Relaxed point defects in BaTa2Se4 (Pbcm)

Each is one defect in a periodic cell, named by the atoms that it adds and removes. Nearby atoms may have rearranged, and its site needn't be the most stable one. Unless it was free, the lattice is the bulk crystal's, which may come from another functional.

One Ta vacancy (Ba16Se64Ta31, charge +1), relaxed in r2SCAN:
111
Lattice="0 0 -14.092 12.2405 0 -7.046 0 -16.3035 0" pbc="T T T"
Se 9.206 -13.847 -19.38
Ta 11.156 -12.182 -19.377
Ba 11.088 -8.096 -19.38
Se 9.29 -2.444 -19.379
Se 12.17 -13.865 -17.639
Ta 8.126 -12.236 -17.626
Se 6.159 -5.718 -17.628
Ta 10.24 -4.082 -17.61
Se 6.167 -2.457 -17.604
Se 12.063 -10.558 -17.549
Se 9.122 -13.93 -15.923
Ta 5.156 -12.269 -15.928
Se 9.214 -10.607 -15.879
Se 3.157 -5.732 -15.858
Se 9.276 -5.74 -15.853
Se 9.148 -2.465 -15.859
Ba 11.082 -0.082 -15.866
Ba 4.943 -0.038 -15.883
Se 2.996 -13.811 -15.775
Ta 11.163 -12.273 -15.84
Se 3.124 -10.626 -15.807
Ba 7.289 -8.167 -15.844
Ta 7.186 -4.121 -15.845
Se 6.138 -13.921 -14.184
Ta 8.158 -12.271 -14.224
Se 12.218 -13.882 -14.082
Se 6.115 -10.667 -14.141
Se 12.204 -10.6 -14.101
Se 0.051 -5.71 -14.083
Se 6.15 -5.726 -14.066
Ta 4.111 -4.081 -14.093
Ta 10.221 -4.08 -14.089
Se 0.061 -2.435 -14.086
Se 6.158 -2.448 -14.112
Ta 1.866 -12.128 -14.049
Ba 7.248 -16.276 -12.33
Ba 1.356 -16.19 -12.332
Se 9.178 -13.841 -12.333
Se 3.131 -13.536 -12.33
Ta 11.172 -12.218 -12.335
Se 9.042 -10.65 -12.337
Se 2.587 -10.276 -12.331
Ba 4.914 -8.265 -12.329
Ba 11.016 -8.129 -12.333
Se 3.062 -5.709 -12.333
Se 9.143 -5.696 -12.333
Ta 1.09 -4.055 -12.33
Ta 7.18 -4.049 -12.329
Se 3.168 -2.426 -12.332
Se 9.261 -2.417 -12.332
Se 12.221 -13.881 -10.586
Ta 1.86 -12.129 -10.623
Se 12.206 -10.597 -10.567
Se 0.051 -5.71 -10.583
Se 6.151 -5.727 -10.597
Ta 4.111 -4.08 -10.566
Ta 10.221 -4.08 -10.57
Se 0.061 -2.436 -10.579
Se 6.157 -2.448 -10.55
Se 6.14 -13.913 -10.482
Ta 8.164 -12.267 -10.456
Se 6.115 -10.668 -10.525
Se 2.995 -13.812 -8.89
Se 3.123 -10.627 -8.855
Ta 11.166 -12.271 -8.833
Se 9.215 -10.612 -8.788
Ba 1.218 -8.155 -8.836
Ba 7.288 -8.173 -8.817
Se 3.158 -5.73 -8.806
Se 9.275 -5.741 -8.811
Ta 1.07 -4.107 -8.809
Ta 7.187 -4.121 -8.812
Se 3.034 -2.457 -8.809
Se 9.148 -2.466 -8.807
Ba 11.08 -0.079 -8.796
Ba 4.944 -0.032 -8.778
Se 9.127 -13.921 -8.747
Ta 5.155 -12.271 -8.74
Ta 2.018 -12.228 -7.064
Se 12.066 -10.562 -7.115
Ta 10.24 -4.083 -7.05
Se 0.037 -2.453 -7.059
Se 6.169 -2.455 -7.06
Se 6.091 -13.891 -6.973
Se 12.174 -13.859 -7.029
Ta 8.122 -12.234 -7.042
Se 6.096 -10.575 -7.019
Se 0.036 -5.719 -7.036
Se 6.159 -5.717 -7.037
Ta 4.109 -4.078 -7.044
Se 3.073 -13.85 -5.285
Ta 5.042 -12.199 -5.285
Se 2.961 -10.57 -5.287
Se 9.077 -10.562 -5.288
Ba 4.918 -8.092 -5.286
Se 3.024 -5.694 -5.287
Se 9.162 -5.702 -5.287
Ta 1.065 -4.05 -5.283
Ta 7.193 -4.058 -5.284
Se 3.157 -2.425 -5.285
Ba 1.184 -0.024 -5.287
Ba 7.358 -0.046 -5.284
Se 6.092 -13.893 -3.597
Ta 2.021 -12.226 -3.51
Se 6.098 -10.572 -3.55
Se 0.036 -5.72 -3.538
Ta 4.107 -4.079 -3.523
Se 0.036 -2.452 -3.513
Ta 1.07 -4.107 -1.759
Se 3.032 -2.458 -1.765
Ba 1.216 -8.156 -1.739

One Ta vacancy (Ba16Se64Ta31, charge -3), relaxed in r2SCAN:
111
Lattice="0 0 -14.092 12.2405 0 -7.046 0 -16.3035 0" pbc="T T T"
Se 9.205 -13.853 -19.379
Ta 11.139 -12.175 -19.372
Ba 11.097 -8.152 -19.381
Se 9.284 -2.435 -19.377
Se 12.188 -13.855 -17.639
Ta 8.13 -12.248 -17.617
Se 6.166 -5.73 -17.625
Ta 10.247 -4.078 -17.61
Se 6.169 -2.457 -17.599
Se 12.037 -10.562 -17.536
Ba 4.932 -16.268 -15.897
Se 9.098 -13.938 -15.882
Ta 5.075 -12.291 -15.901
Se 3.13 -10.599 -15.862
Se 3.152 -5.741 -15.854
Se 9.275 -5.747 -15.856
Se 9.16 -2.463 -15.857
Ba 11.089 -0.028 -15.897
Se 2.948 -13.841 -15.783
Ta 11.14 -12.288 -15.849
Se 9.193 -10.637 -15.844
Ba 7.284 -8.243 -15.822
Ta 7.192 -4.123 -15.844
Se 6.111 -13.957 -14.171
Se 12.22 -13.881 -14.084
Ta 8.157 -12.283 -14.131
Ta 1.889 -12.094 -14.1
Se 6.087 -10.687 -14.109
Se 12.198 -10.604 -14.11
Se 0.056 -5.714 -14.077
Se 6.154 -5.734 -14.065
Ta 4.116 -4.085 -14.09
Ta 10.228 -4.084 -14.091
Se 0.075 -2.427 -14.078
Se 6.16 -2.445 -14.115
Ba 7.246 -16.205 -12.341
Ba 1.502 -16 -12.335
Se 9.232 -13.885 -12.329
Se 3.195 -13.366 -12.334
Ta 11.17 -12.215 -12.334
Se 9.065 -10.623 -12.335
Se 2.507 -10.159 -12.339
Ba 4.933 -8.364 -12.33
Ba 11.042 -8.174 -12.337
Se 3.08 -5.719 -12.331
Se 9.155 -5.706 -12.334
Ta 1.1 -4.059 -12.33
Ta 7.184 -4.053 -12.33
Se 3.164 -2.42 -12.333
Se 9.258 -2.419 -12.332
Se 12.217 -13.879 -10.583
Ta 1.876 -12.092 -10.588
Se 12.193 -10.599 -10.557
Se 0.055 -5.713 -10.587
Se 6.155 -5.731 -10.598
Ta 4.118 -4.08 -10.569
Ta 10.227 -4.085 -10.57
Se 0.074 -2.424 -10.588
Se 6.163 -2.442 -10.551
Se 6.128 -13.939 -10.49
Ta 8.17 -12.277 -10.522
Se 6.104 -10.693 -10.546
Se 2.961 -13.837 -8.902
Ba 1.222 -8.215 -8.874
Ba 4.949 -16.271 -8.777
Se 9.097 -13.943 -8.772
Ta 5.102 -12.287 -8.762
Ta 11.13 -12.287 -8.822
Se 3.136 -10.602 -8.824
Se 9.199 -10.623 -8.809
Ba 7.281 -8.238 -8.839
Se 3.155 -5.734 -8.808
Se 9.274 -5.746 -8.808
Ta 1.075 -4.101 -8.814
Ta 7.193 -4.12 -8.813
Se 3.049 -2.455 -8.809
Se 9.165 -2.463 -8.809
Ba 11.093 -0.022 -8.763
Ta 2.019 -12.228 -7.079
Ta 8.125 -12.244 -7.054
Se 12.038 -10.574 -7.123
Se 6.172 -2.452 -7.062
Se 0.041 -2.446 -7.062
Se 6.079 -13.888 -6.983
Se 12.191 -13.843 -7.025
Se 6.086 -10.591 -7.038
Se 0.047 -5.725 -7.043
Se 6.165 -5.727 -7.038
Ta 4.114 -4.083 -7.044
Ta 10.248 -4.079 -7.047
Ba 1.178 -16.281 -5.282
Ba 7.337 -16.3 -5.278
Se 3.071 -13.845 -5.293
Ta 5.047 -12.2 -5.291
Se 2.954 -10.579 -5.294
Se 9.057 -10.569 -5.284
Ba 4.929 -8.154 -5.282
Se 3.036 -5.705 -5.288
Se 9.176 -5.705 -5.286
Ta 1.069 -4.056 -5.283
Ta 7.196 -4.063 -5.283
Se 3.155 -2.425 -5.284
Se 6.075 -13.879 -3.582
Ta 2.016 -12.227 -3.511
Se 6.083 -10.601 -3.526
Se 0.045 -5.729 -3.532
Ta 4.112 -4.087 -3.522
Se 0.039 -2.448 -3.508
Ta 1.074 -4.106 -1.754
Se 3.047 -2.461 -1.763
Ba 1.211 -8.223 -1.698

One Ta vacancy (Ba16Se64Ta31, charge -2, atomic moments summing to 0.6 μB), relaxed in r2SCAN:
111
Lattice="0 0 -14.092 12.2405 0 -7.046 0 -16.3035 0" pbc="T T T"
Se 9.203 -13.851 -19.377
Ta 11.137 -12.175 -19.378
Ba 11.099 -8.141 -19.378
Se 9.289 -2.433 -19.379
Se 12.189 -13.848 -17.641
Ta 8.125 -12.242 -17.621
Se 6.165 -5.725 -17.63
Ta 10.25 -4.076 -17.612
Se 6.171 -2.454 -17.602
Se 12.058 -10.567 -17.544
Ba 4.94 -16.286 -15.892
Se 9.104 -13.936 -15.9
Ta 5.088 -12.285 -15.909
Se 9.198 -10.624 -15.858
Se 3.157 -5.739 -15.857
Se 9.279 -5.742 -15.856
Se 9.161 -2.462 -15.857
Ba 11.092 -0.04 -15.901
Se 2.953 -13.842 -15.782
Ta 11.143 -12.283 -15.847
Se 3.117 -10.613 -15.849
Ba 7.285 -8.217 -15.84
Ta 7.194 -4.121 -15.847
Se 6.12 -13.954 -14.174
Ta 8.152 -12.28 -14.168
Se 12.206 -13.885 -14.084
Ta 1.884 -12.109 -14.079
Se 6.094 -10.665 -14.125
Se 12.192 -10.604 -14.106
Se 0.057 -5.713 -14.078
Se 6.158 -5.731 -14.068
Ta 4.119 -4.084 -14.091
Ta 10.229 -4.081 -14.09
Se 0.078 -2.429 -14.079
Se 6.162 -2.446 -14.116
Ba 7.246 -16.226 -12.34
Ba 1.471 -16.041 -12.333
Se 9.203 -13.864 -12.326
Se 3.186 -13.428 -12.337
Ta 11.17 -12.218 -12.332
Se 9.053 -10.633 -12.332
Se 2.555 -10.206 -12.337
Ba 4.939 -8.338 -12.334
Ba 11.03 -8.167 -12.334
Se 3.081 -5.717 -12.331
Se 9.155 -5.702 -12.334
Ta 1.102 -4.058 -12.33
Ta 7.187 -4.051 -12.33
Se 3.169 -2.421 -12.333
Se 9.263 -2.417 -12.332
Se 12.206 -13.885 -10.58
Ta 1.897 -12.104 -10.582
Se 12.191 -10.601 -10.557
Se 0.057 -5.711 -10.587
Se 6.158 -5.73 -10.598
Ta 4.12 -4.081 -10.569
Ta 10.229 -4.084 -10.57
Se 0.077 -2.427 -10.587
Se 6.165 -2.444 -10.552
Se 6.121 -13.928 -10.505
Ta 8.152 -12.273 -10.488
Se 6.099 -10.677 -10.547
Se 2.959 -13.845 -8.883
Ba 1.214 -8.199 -8.863
Ba 4.954 -16.284 -8.784
Se 9.102 -13.938 -8.758
Ta 5.089 -12.283 -8.766
Ta 11.139 -12.283 -8.82
Se 3.121 -10.603 -8.808
Se 9.201 -10.618 -8.797
Ba 7.278 -8.222 -8.83
Se 3.158 -5.734 -8.808
Se 9.276 -5.745 -8.808
Ta 1.078 -4.103 -8.813
Ta 7.193 -4.12 -8.812
Se 3.049 -2.455 -8.81
Se 9.163 -2.464 -8.809
Ba 11.089 -0.039 -8.765
Ta 2.009 -12.233 -7.068
Se 12.051 -10.568 -7.118
Se 6.173 -2.451 -7.062
Se 0.043 -2.446 -7.063
Se 6.077 -13.883 -6.989
Se 12.182 -13.851 -7.022
Ta 8.124 -12.24 -7.046
Se 6.079 -10.594 -7.038
Se 0.045 -5.723 -7.04
Se 6.165 -5.724 -7.036
Ta 4.115 -4.081 -7.044
Ta 10.25 -4.078 -7.048
Ba 1.175 -16.291 -5.287
Se 3.07 -13.852 -5.286
Ta 5.043 -12.203 -5.286
Se 2.95 -10.582 -5.286
Se 9.059 -10.561 -5.284
Ba 4.921 -8.145 -5.285
Se 3.036 -5.701 -5.288
Se 9.176 -5.702 -5.286
Ta 1.07 -4.052 -5.284
Ta 7.199 -4.059 -5.285
Se 3.157 -2.422 -5.285
Ba 7.341 -0.004 -5.285
Se 6.079 -13.885 -3.583
Ta 2.006 -12.233 -3.509
Se 6.08 -10.594 -3.531
Se 0.045 -5.726 -3.536
Ta 4.113 -4.083 -3.523
Se 0.041 -2.448 -3.508
Ta 1.076 -4.107 -1.756
Se 3.047 -2.46 -1.763
Ba 1.213 -8.204 -1.709

One Se vacancy (Ba16Se63Ta32, charge -2), relaxed in r2SCAN:
111
Lattice="0 0 -14.092 12.2405 0 -7.046 0 -16.3035 0" pbc="T T T"
Se 12.239 -13.83 -21.044
Se 9.207 -13.843 -19.375
Ta 11.155 -12.153 -19.377
Ba 11.022 -8.126 -19.374
Se 9.281 -2.407 -19.378
Se 12.235 -13.83 -17.703
Ta 8.117 -12.236 -17.611
Se 12.177 -10.555 -17.584
Ta 10.249 -4.065 -17.617
Se 6.165 -2.438 -17.603
Ba 11.115 -0.023 -16.04
Se 9.075 -13.911 -15.855
Ta 11.166 -12.278 -15.875
Ba 7.294 -8.188 -15.868
Se 3.155 -5.739 -15.866
Se 9.276 -5.736 -15.867
Ta 7.197 -4.109 -15.859
Se 9.164 -2.447 -15.856
Ba 4.941 -0.019 -15.852
Ta 5.03 -12.274 -15.811
Se 3.068 -10.617 -15.838
Se 9.19 -10.631 -15.835
Se 2.944 -13.895 -15.696
Se 12.181 -13.904 -14.105
Ta 8.113 -12.255 -14.084
Se 6.061 -10.614 -14.069
Se 12.2 -10.636 -14.106
Se 0.041 -5.731 -14.081
Se 6.169 -5.716 -14.09
Ta 4.103 -4.089 -14.085
Ta 10.219 -4.078 -14.091
Se 6.152 -2.453 -14.111
Se 0.09 -2.443 -14.061
Se 6.012 -13.878 -14.029
Ta 1.991 -12.149 -13.965
Ba 7.243 -16.3 -12.33
Ba 2.082 -15.648 -12.325
Se 9.187 -13.882 -12.322
Ta 4.916 -12.191 -12.326
Ta 11.163 -12.239 -12.327
Se 9.086 -10.611 -12.329
Se 2.957 -10.445 -12.332
Ba 11.042 -8.169 -12.328
Ba 4.992 -8.119 -12.327
Se 3.046 -5.726 -12.333
Se 9.156 -5.707 -12.333
Ta 1.082 -4.08 -12.33
Ta 7.19 -4.052 -12.328
Se 3.131 -2.432 -12.335
Se 9.265 -2.421 -12.331
Ta 1.997 -12.152 -10.702
Se 6.018 -13.88 -10.626
Ta 8.114 -12.252 -10.567
Se 6.06 -10.612 -10.582
Se 0.041 -5.729 -10.583
Se 6.169 -5.714 -10.573
Ta 4.104 -4.087 -10.577
Ta 10.22 -4.08 -10.567
Se 6.152 -2.452 -10.552
Se 0.087 -2.439 -10.605
Se 12.184 -13.905 -10.549
Se 12.2 -10.634 -10.55
Se 2.942 -13.896 -8.966
Ta 5.022 -12.276 -8.855
Se 9.077 -13.911 -8.803
Ta 11.166 -12.279 -8.785
Se 3.061 -10.618 -8.82
Se 9.197 -10.627 -8.819
Ba 1.185 -8.169 -8.799
Ba 7.306 -8.187 -8.796
Se 3.153 -5.734 -8.801
Se 9.278 -5.733 -8.796
Ta 1.062 -4.106 -8.82
Ta 7.2 -4.107 -8.8
Se 3.032 -2.461 -8.818
Se 9.166 -2.445 -8.811
Ba 4.936 -0.017 -8.812
Ba 11.119 -0.019 -8.608
Se 6.064 -13.871 -7.05
Ta 2.004 -12.278 -7.084
Ta 8.124 -12.234 -7.055
Se 6.051 -10.616 -7.076
Se 12.174 -10.554 -7.071
Se 0.025 -2.434 -7.082
Se 6.166 -2.436 -7.064
Se 0.035 -5.709 -7.029
Se 6.159 -5.713 -7.026
Ta 4.109 -4.071 -7.042
Ta 10.251 -4.065 -7.044
Ba 1.113 -16.296 -5.28
Ba 7.298 -16.277 -5.289
Se 3.072 -13.894 -5.283
Ta 5.033 -12.227 -5.287
Se 2.94 -10.63 -5.284
Se 9.042 -10.559 -5.282
Ba 4.902 -8.16 -5.289
Se 3.026 -5.689 -5.29
Se 9.158 -5.677 -5.288
Ta 1.059 -4.034 -5.282
Ta 7.19 -4.039 -5.286
Se 3.144 -2.407 -5.287
Se 6.16 -5.715 -3.55
Se 6.062 -13.875 -3.521
Ta 2.003 -12.277 -3.49
Se 6.049 -10.614 -3.494
Se 0.036 -5.712 -3.543
Ta 4.107 -4.074 -3.528
Se 0.024 -2.436 -3.486
Ba 1.184 -8.175 -1.764
Se 3.034 -2.463 -1.759
Ta 1.065 -4.11 -1.747

One Se vacancy (Ba16Se63Ta32, charge -1, atomic moments summing to 0.4 μB), relaxed in r2SCAN:
111
Lattice="0 0 -14.092 12.2405 0 -7.046 0 -16.3035 0" pbc="T T T"
Se 9.215 -13.842 -19.375
Ta 11.177 -12.167 -19.376
Ba 11.038 -8.119 -19.376
Se 9.279 -2.412 -19.378
Ta 8.123 -12.237 -17.611
Se 12.188 -10.565 -17.583
Ta 10.247 -4.067 -17.617
Se 6.165 -2.443 -17.604
Ba 11.106 -0.03 -16.024
Se 9.073 -13.91 -15.854
Ta 11.168 -12.28 -15.87
Ba 7.3 -8.18 -15.858
Se 3.152 -5.736 -15.864
Se 9.278 -5.736 -15.866
Ta 7.196 -4.114 -15.861
Se 9.162 -2.452 -15.856
Ta 5.023 -12.269 -15.818
Se 3.064 -10.611 -15.847
Se 9.191 -10.632 -15.835
Ba 4.949 -0.031 -15.845
Se 2.951 -13.893 -15.712
Se 12.183 -13.904 -14.104
Ta 8.106 -12.254 -14.085
Se 6.051 -10.613 -14.066
Se 12.199 -10.636 -14.105
Se 0.038 -5.728 -14.084
Se 6.165 -5.716 -14.092
Ta 4.102 -4.088 -14.087
Ta 10.219 -4.08 -14.09
Se 6.156 -2.46 -14.114
Se 0.088 -2.44 -14.06
Se 5.993 -13.865 -14.025
Se 0.016 -13.834 -14.013
Ta 2.026 -12.142 -13.987
Ba 2.108 -15.68 -12.322
Se 9.177 -13.879 -12.325
Ta 4.878 -12.178 -12.328
Ta 11.161 -12.24 -12.329
Se 9.081 -10.608 -12.33
Se 2.938 -10.427 -12.332
Ba 11.049 -8.159 -12.332
Ba 4.984 -8.103 -12.331
Se 3.042 -5.723 -12.334
Se 9.153 -5.71 -12.334
Ta 1.075 -4.082 -12.33
Ta 7.188 -4.057 -12.329
Se 3.123 -2.441 -12.333
Se 9.26 -2.424 -12.332
Ba 7.22 -0.002 -12.327
Ta 2.032 -12.141 -10.677
Se 5.999 -13.861 -10.631
Se 12.184 -13.904 -10.553
Se 0.017 -13.834 -10.644
Ta 8.108 -12.25 -10.571
Se 6.052 -10.611 -10.588
Se 12.198 -10.634 -10.552
Se 0.038 -5.728 -10.58
Se 6.166 -5.716 -10.572
Ta 4.102 -4.088 -10.575
Ta 10.219 -4.081 -10.569
Se 6.155 -2.461 -10.55
Se 0.086 -2.438 -10.604
Se 2.951 -13.892 -8.946
Se 9.075 -13.91 -8.804
Ta 5.022 -12.268 -8.844
Ta 11.166 -12.28 -8.792
Se 3.062 -10.61 -8.808
Se 9.196 -10.627 -8.819
Ba 1.181 -8.16 -8.794
Ba 7.299 -8.18 -8.799
Se 3.152 -5.734 -8.801
Se 9.277 -5.737 -8.798
Ta 1.061 -4.106 -8.818
Ta 7.197 -4.113 -8.798
Se 3.033 -2.461 -8.817
Se 9.163 -2.451 -8.811
Ba 4.946 -0.029 -8.827
Ba 11.11 -0.03 -8.63
Ta 2.003 -12.275 -7.077
Ta 8.125 -12.235 -7.053
Se 6.057 -10.612 -7.067
Se 12.185 -10.565 -7.072
Se 0.024 -2.436 -7.081
Se 6.165 -2.441 -7.061
Se 6.065 -13.869 -7.048
Se 0.034 -5.708 -7.029
Se 6.156 -5.717 -7.026
Ta 4.106 -4.073 -7.042
Ta 10.248 -4.067 -7.044
Ba 7.3 -16.283 -5.285
Se 3.073 -13.892 -5.281
Ta 5.034 -12.223 -5.286
Se 2.94 -10.625 -5.283
Se 9.064 -10.566 -5.282
Ba 4.898 -8.151 -5.286
Se 3.023 -5.689 -5.288
Se 9.159 -5.683 -5.287
Ta 1.056 -4.033 -5.283
Ta 7.189 -4.045 -5.285
Se 3.144 -2.41 -5.286
Ba 1.122 0.001 -5.283
Se 6.065 -13.871 -3.52
Ta 2.002 -12.276 -3.493
Se 6.055 -10.61 -3.498
Se 0.035 -5.71 -3.543
Se 6.157 -5.718 -3.548
Ta 4.106 -4.075 -3.527
Se 0.022 -2.437 -3.489
Ba 1.183 -8.162 -1.771
Se 3.033 -2.461 -1.76
Ta 1.063 -4.107 -1.749

One interstitial Ba atom (Ba17Se64Ta32, charge +1, atomic moments summing to 0.4 μB), loosely relaxed in r2SCAN:
113
Lattice="0 0 -14.092 12.2405 0 -7.046 0 -16.3035 0" pbc="T T T"
Se 12.218 -13.893 -21.093
Se 12.211 -10.627 -21.117
Ba 11.055 -8.136 -19.388
Se 9.156 -5.676 -19.359
Ta 11.178 -12.241 -19.347
Ba 10.259 -16.267 -17.663
Ta 8.15 -12.241 -17.588
Se 6.117 -10.582 -17.55
Se 12.191 -10.608 -17.583
Se 6.174 -5.711 -17.595
Ta 10.23 -4.019 -17.626
Se 6.15 -2.446 -17.604
Se 9.118 -13.911 -15.832
Ta 5.069 -12.259 -15.828
Ta 11.208 -12.288 -15.827
Se 3.099 -10.617 -15.821
Se 9.241 -10.641 -15.819
Ba 7.396 -8.153 -15.836
Se 3.138 -5.74 -15.848
Se 9.294 -5.658 -15.844
Ta 7.199 -4.073 -15.84
Se 9.189 -2.392 -15.845
Ba 5.022 -0.023 -15.841
Ta 8.152 -12.251 -14.066
Ta 2.032 -12.241 -14.069
Se 6.124 -10.589 -14.1
Se 12.195 -10.611 -14.065
Se 0.033 -5.702 -14.074
Se 6.172 -5.709 -14.092
Ta 4.107 -4.095 -14.092
Ta 10.231 -4.018 -14.06
Se 0.037 -2.429 -14.085
Se 6.15 -2.443 -14.079
Ba 10.239 -16.26 -14.02
Se 6.086 -13.856 -14.042
Ba 1.385 -16.291 -12.377
Ba 4.938 -8.123 -12.358
Se 3.135 -13.807 -12.282
Ta 5.08 -12.16 -12.309
Ta 11.18 -12.247 -12.308
Se 2.978 -10.55 -12.328
Se 9.112 -10.599 -12.31
Ba 11.05 -8.139 -12.279
Se 3.009 -5.724 -12.343
Se 9.156 -5.675 -12.335
Ta 7.158 -4.063 -12.31
Ta 1.061 -4.046 -12.321
Se 3.181 -2.469 -12.31
Se 9.192 -2.397 -12.265
Ba 6.98 -16.293 -12.157
Se 9.141 -13.876 -12.234
Se 12.222 -13.899 -10.554
Se 6.155 -5.761 -10.578
Se 0.009 -5.692 -10.58
Ta 4.087 -4.139 -10.551
Ta 10.222 -4.072 -10.551
Se 0.059 -13.872 -10.548
Se 6.062 -13.791 -10.509
Ta 2.044 -12.185 -10.543
Ta 8.134 -12.198 -10.516
Se 12.209 -10.63 -10.536
Se 6.099 -10.535 -10.546
Se 6.116 -2.51 -10.496
Se 0.08 -2.414 -10.535
Se 9.082 -13.87 -8.775
Se 3.004 -13.818 -8.779
Ta 11.189 -12.283 -8.782
Ta 5.049 -12.167 -8.783
Se 9.255 -10.585 -8.78
Se 3.078 -10.534 -8.775
Ba 1.107 -8.168 -8.786
Ba 7.321 -8.174 -8.789
Se 3.114 -5.783 -8.799
Se 9.295 -5.752 -8.8
Ta 7.19 -4.166 -8.794
Ta 1.058 -4.114 -8.793
Se 3.042 -2.503 -8.803
Se 9.123 -2.474 -8.801
Ba 4.874 -0.008 -8.754
Ba 11.022 -0.034 -8.774
Se 6.064 -13.779 -7.05
Se 6.122 -2.514 -7.094
Se 0.077 -2.405 -7.06
Se 0.057 -13.877 -7.011
Ta 2.043 -12.189 -7.016
Ta 8.135 -12.189 -7.045
Se 6.099 -10.531 -7.017
Se 6.151 -5.76 -7.016
Se 0.007 -5.689 -7.01
Ta 4.089 -4.136 -7.045
Ta 10.223 -4.072 -7.043
Ba 6.955 -16.294 -5.427
Se 9.136 -13.868 -5.32
Se 3.141 -13.81 -5.268
Ta 5.081 -12.154 -5.254
Se 3.007 -5.718 -5.261
Ta 7.159 -4.066 -5.278
Ta 1.06 -4.038 -5.271
Se 3.183 -2.463 -5.289
Se 9.193 -2.394 -5.332
Ba 1.389 -16.289 -5.193
Se 2.976 -10.552 -5.226
Se 9.111 -10.588 -5.246
Ba 4.931 -8.119 -5.219
Se 6.092 -13.848 -3.521
Ta 2.033 -12.243 -3.489
Se 0.036 -5.7 -3.523
Ta 4.109 -4.094 -3.503
Se 0.032 -2.424 -3.505
Se 3.045 -2.448 -1.755
Se 2.998 -13.906 -1.73
Ba 1.181 -8.185 -1.746
Ta 1.064 -4.091 -1.749

One interstitial Ta atom (Ba16Se64Ta33, charge +1), loosely relaxed in r2SCAN:
113
Lattice="0 0 -14.092 12.2405 0 -7.046 0 -16.3035 0" pbc="T T T"
Se 12.228 -13.85 -21.127
Se 9.214 -13.8 -19.361
Ta 11.213 -12.181 -19.368
Ba 11.058 -8.091 -19.38
Se 9.219 -2.416 -19.395
Se 6.136 -13.81 -17.6
Se 12.232 -13.849 -17.604
Ta 8.177 -12.149 -17.595
Se 6.1 -10.55 -17.598
Se 12.23 -5.688 -17.636
Ta 10.175 -4.065 -17.632
Se 12.209 -2.406 -17.596
Ta 11.219 -12.196 -15.863
Se 9.336 -10.451 -15.919
Ba 7.296 -8.139 -15.863
Se 9.239 -5.732 -15.883
Ta 7.142 -4.13 -15.891
Se 9.094 -2.459 -15.87
Ba 4.921 -0.032 -15.896
Se 3.045 -13.843 -15.821
Se 9.114 -13.75 -15.803
Ta 5.105 -12.197 -15.822
Se 3.122 -10.558 -15.82
Ba 10.945 -16.277 -15.728
Se 6.068 -2.527 -14.171
Ta 2.063 -12.213 -14.072
Ta 8.149 -11.974 -14.137
Se 0.03 -10.57 -14.067
Se 6.043 -10.478 -14.083
Se 6.084 -5.73 -14.122
Se 12.234 -5.693 -14.105
Ta 4.015 -4.1 -14.117
Ta 10.168 -4.088 -14.108
Se 12.221 -2.441 -14.114
Se 6.172 -13.836 -14.023
Se 12.208 -10.627 -14.026
Se 2.922 -5.695 -12.35
Se 9.09 -5.728 -12.351
Ba 1.136 -16.28 -12.333
Se 10.158 -15.306 -12.316
Ta 8.21 -13.854 -12.293
Se 3.131 -13.845 -12.312
Ta 11.071 -12.336 -12.324
Ta 5.076 -12.145 -12.322
Se 2.987 -10.555 -12.314
Se 9.154 -10.445 -12.313
Ba 11.095 -8.054 -12.334
Ba 4.857 -8.045 -12.337
Ta 7.108 -4.096 -12.342
Ta 0.991 -4.014 -12.343
Se 9.183 -2.487 -12.348
Se 3.1 -2.421 -12.348
Ba 7.038 -0.341 -12.339
Se 6.158 -13.83 -10.608
Ta 2.061 -12.21 -10.561
Se 0.023 -10.568 -10.571
Se 12.207 -10.627 -10.611
Se 6.03 -10.468 -10.555
Se 6.087 -5.733 -10.567
Se 12.237 -5.694 -10.582
Ta 4.015 -4.102 -10.576
Ta 10.166 -4.09 -10.584
Se 12.216 -2.443 -10.575
Ta 8.138 -11.958 -10.485
Se 6.065 -2.528 -10.517
Ba 10.941 -16.278 -8.941
Se 3.048 -13.836 -8.802
Se 9.114 -13.748 -8.837
Ta 5.11 -12.186 -8.808
Ta 11.221 -12.197 -8.776
Se 3.119 -10.559 -8.8
Ba 1.128 -8.168 -8.783
Ba 7.293 -8.137 -8.798
Se 3.081 -5.737 -8.807
Se 9.237 -5.732 -8.814
Ta 1.014 -4.088 -8.82
Ta 7.14 -4.131 -8.792
Se 9.09 -2.461 -8.831
Se 2.984 -2.447 -8.824
Ba 4.918 -0.031 -8.769
Se 9.338 -10.447 -8.702
Se 0.077 -13.795 -7.087
Se 12.226 -5.687 -7.053
Ta 4.048 -4.074 -7.056
Ta 10.174 -4.064 -7.06
Se 6.112 -2.445 -7.061
Se 12.211 -2.404 -7.092
Se 6.132 -13.811 -7.035
Ta 2.092 -12.185 -7.043
Ta 8.175 -12.15 -7.043
Se 6.108 -10.545 -7.031
Se 6.098 -5.714 -7.035
Ba 1.129 -16.269 -5.285
Ba 7.305 -16.27 -5.284
Se 3.122 -13.83 -5.266
Ta 5.081 -12.167 -5.274
Se 2.997 -10.539 -5.265
Se 9.138 -10.534 -5.269
Ba 4.911 -8.093 -5.281
Se 2.972 -5.696 -5.304
Se 9.109 -5.695 -5.305
Ta 1.014 -4.041 -5.297
Ta 7.141 -4.049 -5.296
Se 3.096 -2.415 -5.302
Se 6.104 -5.714 -3.559
Se 0.08 -13.793 -3.457
Ta 2.094 -12.184 -3.493
Ta 4.048 -4.075 -3.543
Se 6.11 -2.446 -3.535
Ba 1.127 -8.171 -1.791
Se 3.079 -5.736 -1.797
Ta 1.013 -4.087 -1.773
Se 2.984 -2.447 -1.785
